Relaxed surfaces of CaAl2O4 (Pnma)

Miller indices refer to the conventional cell with roughly a = 8.9 Å, b = 2.9 Å, c = 10.3 Å. A slab's termination, or an adsorbate's site, needn't be the most stable one. Unless it was free, the lattice is the bulk crystal's, which may come from another functional.

A (111) slab (32 Al, 16 Ca and 64 O atoms), relaxed in r2SCAN+rVV10:
112
Lattice="9.3347 0 0 0.8775 10.6455 0 0 0 25.5093" pbc="T T F"
O 6.942 10.02 6.625
Ca 7.133 2.864 7.015
O 5.058 7.697 6.996
Ca 1.908 3.707 7.412
Al 5.497 9.353 7.362
Ca 1.858 9.75 7.402
O 9.081 3.555 7.489
O 3.673 5.059 7.466
O 4.077 10.361 7.517
O 2.142 7.55 7.588
Al 3.732 6.798 7.769
O 8.711 6.221 7.986
Al 7.838 10.167 8.104
O 6.185 4.335 8.231
O 7.574 1.162 8.297
Ca 6.608 6.574 8.344
O 3.532 2.511 8.576
Al 0.874 6.853 8.592
O 9.276 9.286 8.613
O 1.215 0.964 8.719
Al 4.532 4.05 8.7
Al 3.003 0.818 8.899
Al 8.952 4.614 8.961
O 6.424 9.401 9.025
O 1.368 5.176 9.244
Al 8.978 1.485 9.359
O 4.301 6.973 9.418
O 9.124 3.085 10.06
O 0.887 7.618 10.195
O 4.314 10.417 10.319
O 4.152 4.518 10.363
O 8.407 5.473 10.522
Al 9.29 9.188 10.48
O 8.473 0.416 10.692
Ca 2.207 3.335 10.777
Al 5.93 9.335 10.803
Al 4.199 6.228 11.024
Ca 2.89 8.739 10.997
O 6.631 3.467 11.183
O 7.72 8.793 11.237
Al 0.804 6.149 11.33
O 4.296 2.063 11.386
Al 8.333 3.839 11.595
O 5.079 7.93 11.561
Ca 6.528 1.314 11.664
O 1.615 1.237 11.814
O 2.615 6.491 11.816
Al 4.996 3.677 11.861
Ca 7.057 6.534 11.911
Al 3.373 0.686 12.085
O 0.904 9.316 12.112
O 0.704 4.508 12.189
Al 9.336 0.522 12.402
O 5.091 5.456 12.448
O 5.819 10.305 12.372
O 8.542 2.288 12.742
O 9.25 6.963 12.768
O 3.366 3.795 13.061
Al 8.455 8.729 13.107
O 3.515 9.592 13.137
O 7.753 4.744 13.321
Al 5.085 8.565 13.424
O 8.431 10.581 13.397
Ca 1.4 2.718 13.598
Al 3.461 5.574 13.648
O 5.843 2.761 13.693
O 6.842 8.015 13.695
Ca 1.929 7.937 13.845
O 3.378 1.321 13.948
Al 9.459 5.412 13.914
O 4.161 7.188 14.123
Al 7.654 3.103 14.18
O 0.737 0.458 14.272
O 1.826 5.784 14.326
Ca 5.568 0.512 14.513
Al 4.259 3.023 14.485
Ca 6.25 5.917 14.732
Al 3.405 10.562 14.707
O 9.319 8.836 14.817
Al 8.502 0.064 15.029
O 9.384 3.779 14.988
O 4.305 4.733 15.146
O 5.02 9.48 15.19
O 7.57 1.633 15.314
O 8.668 6.166 15.449
O 4.156 2.279 16.091
Al 8.814 7.766 16.151
O 7.089 4.075 16.265
Al 8.84 4.637 16.548
O 2.911 10.495 16.485
Al 5.454 8.434 16.61
Al 3.925 5.202 16.809
O 7.243 8.287 16.79
Al 7.584 2.398 16.918
O 4.925 6.741 16.934
O 9.394 10.611 16.896
Ca 1.849 2.678 17.166
O 0.884 8.089 17.213
O 2.272 4.916 17.279
Al 1.497 9.73 17.405
O 9.081 3.03 17.523
Al 4.726 2.453 17.741
O 6.315 1.701 17.921
O 4.784 4.193 18.043
O 8.711 5.696 18.02
O 5.257 9.536 17.993
Ca 6.549 5.544 18.098
Ca 7.477 10.147 18.107
Al 3.838 10.543 18.148
O 3.4 1.555 18.513
Ca 1.324 6.387 18.494
O 2.393 9.877 18.884

A (111) slab (32 Al, 16 Ca and 64 O atoms), relaxed in r2SCAN+rVV10 with the first 44 atoms held:
112
Lattice="9.3347 0 0 0.8775 10.6455 0 0 0 25.3727" pbc="T T F"
O 9.337 1.293 10.809
Al 6.892 10.089 10.768
O 7.485 4.177 10.956
Al 5.241 6.992 10.953
Ca 3.145 4.125 11.051
Ca 3.716 9.437 11.092
O 8.71 9.435 11.201
O 5.106 2.686 11.324
Al 1.786 6.812 11.309
O 5.983 8.656 11.641
Al 9.304 4.531 11.656
O 2.379 1.908 11.764
Ca 7.373 1.906 11.872
Ca 7.945 7.217 11.914
Al 5.848 4.35 12.012
O 3.604 7.166 12.009
Al 4.198 1.254 12.197
O 1.753 10.05 12.156
O 1.626 5.222 12.391
O 5.855 0.29 12.494
O 5.981 6.159 12.535
Al 0.742 1.235 12.596
O 9.335 3.021 12.821
O 0.877 7.624 12.777
Al 9.47 9.411 13.003
O 4.231 4.487 13.064
O 4.357 10.356 13.104
O 8.586 5.424 13.208
O 8.459 0.596 13.443
Al 6.014 9.392 13.401
O 6.608 3.48 13.589
Al 4.364 6.295 13.587
Ca 2.267 3.428 13.684
Ca 2.839 8.74 13.726
O 7.833 8.738 13.834
Al 0.908 6.114 13.943
O 4.229 1.989 13.957
Al 8.426 3.834 14.289
O 5.106 7.959 14.275
O 1.502 1.211 14.398
Ca 6.496 1.209 14.506
Ca 7.067 6.52 14.547
Al 4.971 3.653 14.645
O 2.727 6.469 14.642
O 1.706 5.278 7.479
O 2.641 9.154 7.558
O 5.425 1.003 7.726
O 1.362 6.739 7.686
O 5.727 6.006 7.777
O 0.796 1.659 8.021
Al 1.642 10.551 7.997
Ca 4.042 4.566 8.098
Ca 4.509 10.483 8.19
Al 7.602 10.623 8.233
O 6.782 9.041 8.341
O 9.302 10.045 8.269
O 8.413 5.075 8.527
Al 5.877 7.534 8.504
O 6.058 3.42 8.749
Al 2.614 7.681 8.73
Ca 8.309 2.788 8.822
Ca 8.825 7.668 8.818
Al 0.816 5.207 9.091
O 3.339 2.51 9.178
Al 6.712 5.051 9.296
O 4.372 7.97 9.346
Al 5.139 2.019 9.455
O 1.685 0.029 9.602
O 2.518 5.999 9.747
O 6.761 0.832 9.824
Al 1.638 1.92 9.8
O 6.832 6.929 9.899
O 0.926 3.678 10.087
O 1.614 8.355 10.097
O 4.405 0.3 10.371
O 5.091 5.224 10.413
Al 0.971 10.105 10.521
O 9.494 6.156 10.589
Al 3.308 0.53 14.658
O 0.895 9.345 14.809
O 0.734 4.456 14.987
Al 9.248 0.523 15.187
O 5.114 5.419 15.183
O 5.81 10.348 15.184
O 8.53 2.325 15.469
O 9.303 6.91 15.504
O 3.405 3.689 15.715
O 3.484 9.815 15.691
O 7.668 4.776 15.826
Al 8.597 8.705 15.817
Al 5.068 8.661 16.093
O 8.522 10.628 16.099
Al 3.495 5.576 16.296
O 5.9 2.679 16.358
O 6.863 8.141 16.419
Al 9.487 5.335 16.482
Ca 1.934 7.861 16.683
Ca 1.369 2.877 16.824
Al 7.657 3.221 16.769
O 4.165 7.231 16.813
O 0.854 0.515 17.117
Al 4.342 3.108 17.144
O 1.825 5.605 17.08
Al 2.605 0.037 17.28
Ca 5.696 0.109 17.429
O 3.407 1.633 17.399
Ca 6.018 6.214 17.506
O 9.458 8.811 17.498
O 8.974 4.001 17.691
O 4.474 4.671 17.818
O 4.756 9.625 17.802
Al 9.443 10.561 17.806

A (001) slab (8 Al, 4 Ca and 16 O atoms), relaxed in r2SCAN+rVV10 with the first 12 atoms held:
28
Lattice="2.862 0 0 0 8.8851 0 0 0 24.6039" pbc="T T F"
O 0.715 8.196 10.47
Al 0.715 3.719 10.787
Al 2.146 0.55 10.871
O 0.715 1.808 11.309
Ca 2.146 6.594 11.334
O 2.146 4.212 11.948
O 2.146 8.655 12.656
Ca 2.146 2.151 13.27
O 0.715 6.251 13.295
Al 2.146 4.992 13.733
Al 0.715 8.161 13.817
O 0.715 3.753 14.134
O 0.715 4.519 7.606
Ca 0.715 2.394 8.163
O 2.146 7.019 8.262
Al 2.146 5.149 8.543
O 2.146 0.575 8.656
Al 0.715 8.064 8.654
O 2.146 3.307 9.589
O 0.715 5.428 9.977
O 0.715 0.985 14.627
O 2.146 7.749 15.015
O 2.146 5.017 15.948
Al 0.715 3.621 15.95
Al 2.146 0.706 16.06
O 2.146 2.577 16.342
Ca 0.715 6.837 16.441
O 0.715 0.076 16.997

A (110) slab (32 Al, 16 Ca and 64 O atoms), relaxed in r2SCAN+rVV10:
112
Lattice="9.3347 0 0 0 10.2911 0 0 0 26.5404" pbc="T T F"
O 3.923 4.658 7.596
O 8.785 5.201 7.573
O 4.961 7.789 7.75
Al 3.967 6.359 7.983
Ca 2.501 3.025 8.1
Ca 6.881 6.534 8.142
Al 0.67 6.24 8.311
O 2.34 6.822 8.459
O 9.129 7.787 8.484
O 6.579 3.882 8.55
O 8.349 0.569 8.835
O 3.587 10.062 8.761
O 4.289 2.352 9.128
Al 8.242 4.279 9.086
Al 4.905 8.955 9.244
Al 8.294 9.167 9.182
Al 4.894 4.094 9.254
Ca 6.482 1.71 9.399
O 4.949 5.944 9.496
Ca 1.923 8.911 9.461
O 1.573 1.585 9.733
O 0.672 5.093 9.677
O 6.71 8.566 9.656
Al 3.432 1.046 10.158
O 8.457 2.941 10.338
O 7.701 5.511 10.322
Al 9.208 1.136 10.449
O 3.285 4.438 10.376
Al 3.401 6.257 10.627
O 4.069 8.014 10.598
O 5.028 0.154 10.734
O 9.268 9.426 10.682
Ca 1.411 3.458 11.138
Al 0.024 6.089 11.075
O 5.737 3.628 11.176
Ca 6.151 6.774 11.272
O 1.776 6.711 11.429
O 2.617 10.071 11.486
O 7.636 0.722 11.585
O 3.409 2.221 11.807
Al 7.464 4.088 11.761
Al 7.751 9.167 11.878
Al 4.1 3.985 12.049
O 8.453 7.37 12.024
Al 4.253 9.253 12.041
O 4.198 5.877 12.234
O 9.145 4.862 12.33
O 0.654 1.565 12.411
Ca 5.657 1.579 12.409
Ca 1.138 8.674 12.525
O 6.1 8.717 12.645
Al 2.483 1.048 12.894
O 6.813 5.358 13.048
O 2.426 4.412 13.059
O 7.571 2.908 13.199
Al 2.564 6.296 13.249
Al 8.366 1.15 13.292
O 3.36 8.054 13.341
O 4.118 0.213 13.492
O 8.505 9.558 13.481
Al 8.448 6.194 13.647
O 4.831 3.572 13.896
Ca 0.458 3.528 14.016
O 0.942 6.71 14.129
Ca 5.274 6.724 14.131
O 1.786 10.007 14.21
O 6.732 0.731 14.306
O 2.478 2.224 14.516
Al 6.678 4.107 14.499
Al 6.831 9.131 14.491
Al 3.18 4.021 14.662
O 7.522 7.367 14.734
Al 3.467 9.234 14.78
O 3.295 5.867 14.955
O 9.155 1.566 15.112
O 8.314 4.926 15.054
Ca 4.78 1.628 15.268
Ca 0.185 8.604 15.403
O 5.194 8.774 15.364
Al 1.572 0.944 15.465
O 5.902 5.299 15.806
Al 7.53 1.112 15.914
O 6.861 2.869 15.942
O 1.663 4.281 15.858
Al 1.723 6.282 16.091
O 3.23 0.366 16.219
O 2.474 8.086 16.202
O 7.646 9.584 16.165
Al 7.498 6.192 16.382
O 0.023 6.731 16.807
O 4.221 3.421 16.884
O 0.924 10.238 16.863
O 5.982 0.798 17.044
Ca 9.008 3.766 17.08
Ca 4.448 6.856 17.141
Al 6.026 3.809 17.297
Al 6.036 9.24 17.286
Al 2.637 4.021 17.358
O 6.642 7.498 17.412
Al 2.689 9.425 17.455
O 2.582 5.715 17.705
O 7.344 4.917 17.779
O 4.352 9.028 17.99
O 8.591 1.677 18.082
O 1.802 2.641 18.056
Al 0.927 1.095 18.23
Ca 4.05 1.388 18.399
Ca 8.43 8.171 18.44
Al 6.964 1.214 18.557
O 5.97 2.643 18.79
O 7.008 9.804 18.944
O 2.146 0.056 18.968

A (100) slab (32 Al, 16 Ca and 64 O atoms), relaxed in r2SCAN+rVV10:
112
Lattice="5.724 0 0 0 10.2911 0 0 0 32.9299" pbc="T T F"
Ca 5.012 9.695 7.426
Ca 0.8 3.437 7.762
O 5.056 1.501 8.05
O 2.082 1.623 8.091
O 2.096 5.237 8.393
O 5.043 5.027 8.661
O 0.694 9.536 9.026
O 3.611 9.605 9.013
Al 3.531 1.305 9.162
Al 3.557 6.12 9.159
Al 0.729 6.199 9.217
Al 0.752 1.124 9.283
O 4.992 7.336 9.499
O 2.163 7.342 9.615
O 3.563 2.932 10.115
O 0.731 2.96 10.05
Al 2.174 9.133 10.13
Al 5.006 9.151 10.299
O 2.144 0.697 10.498
O 5.04 0.733 10.513
Al 4.993 4.035 10.503
Al 2.158 3.994 10.674
O 0.748 5.305 10.814
O 3.544 5.296 10.789
O 0.693 8.672 11.575
O 3.596 8.694 11.563
Ca 5.005 6.749 11.959
Ca 2.149 6.817 11.952
Ca 0.717 1.541 12.108
Ca 3.588 1.521 12.069
O 5.012 3.547 12.437
O 2.143 3.514 12.472
O 2.147 0.163 13.235
O 5.01 0.164 13.239
O 3.576 5.845 13.536
O 0.716 5.851 13.541
Al 0.713 9.198 13.495
Al 3.579 9.205 13.502
Al 0.707 3.967 13.709
Al 3.586 3.957 13.707
O 2.149 8.037 13.998
O 5.005 8.033 14
O 0.713 2.182 14.486
O 3.581 2.181 14.483
Al 2.146 6.247 14.781
Al 5.008 6.251 14.786
O 2.146 4.371 14.936
O 5.008 4.372 14.937
Al 2.147 1.017 14.973
Al 5.009 1.017 14.976
O 0.716 10.048 15.262
O 3.578 10.049 15.264
O 0.715 6.689 16.041
O 3.577 6.687 16.039
Ca 2.146 8.646 16.385
Ca 5.01 8.647 16.387
Ca 0.716 3.5 16.545
Ca 3.576 3.501 16.543
O 2.147 1.544 16.889
O 5.009 1.542 16.891
O 2.146 4.903 17.668
O 5.008 4.904 17.666
Al 0.715 6.163 17.957
Al 3.577 6.163 17.954
O 0.716 9.516 17.994
O 3.578 9.518 17.992
Al 0.716 1.101 18.149
Al 3.578 1.105 18.144
O 2.149 7.328 18.444
O 5.005 7.326 18.447
O 0.713 2.892 18.932
O 3.581 2.887 18.93
Al 2.155 9.112 19.221
Al 5 9.102 19.223
O 2.146 0.705 19.389
O 5.01 0.699 19.394
Al 2.149 4.053 19.435
Al 5.007 4.059 19.428
O 0.715 5.308 19.695
O 3.576 5.309 19.691
O 0.719 8.66 20.458
O 3.574 8.693 20.493
Ca 2.145 6.687 20.822
Ca 4.998 6.667 20.861
Ca 3.581 1.603 20.971
Ca 0.713 1.671 20.978
O 2.169 3.527 21.355
O 4.99 3.549 21.366
O 2.114 0.16 22.116
O 5.042 0.151 22.141
Al 0.704 9.139 22.256
O 0.718 5.843 22.432
O 3.546 5.879 22.417
Al 3.593 9.181 22.427
Al 3.58 4.005 22.631
Al 0.688 3.987 22.8
O 5.023 8.077 22.815
O 2.131 8.105 22.88
O 0.699 2.196 23.315
O 3.594 2.19 23.431
Al 2.11 6.27 23.647
Al 2.133 1.054 23.713
Al 5.029 0.974 23.771
Al 5.055 6.451 23.768
O 2.168 4.391 23.904
O 4.975 4.46 23.917
O 3.543 10.172 24.269
O 0.766 0.092 24.537
O 0.78 6.769 24.839
O 3.53 6.646 24.88
Ca 2.062 8.583 25.168
Ca 3.574 4.55 25.504
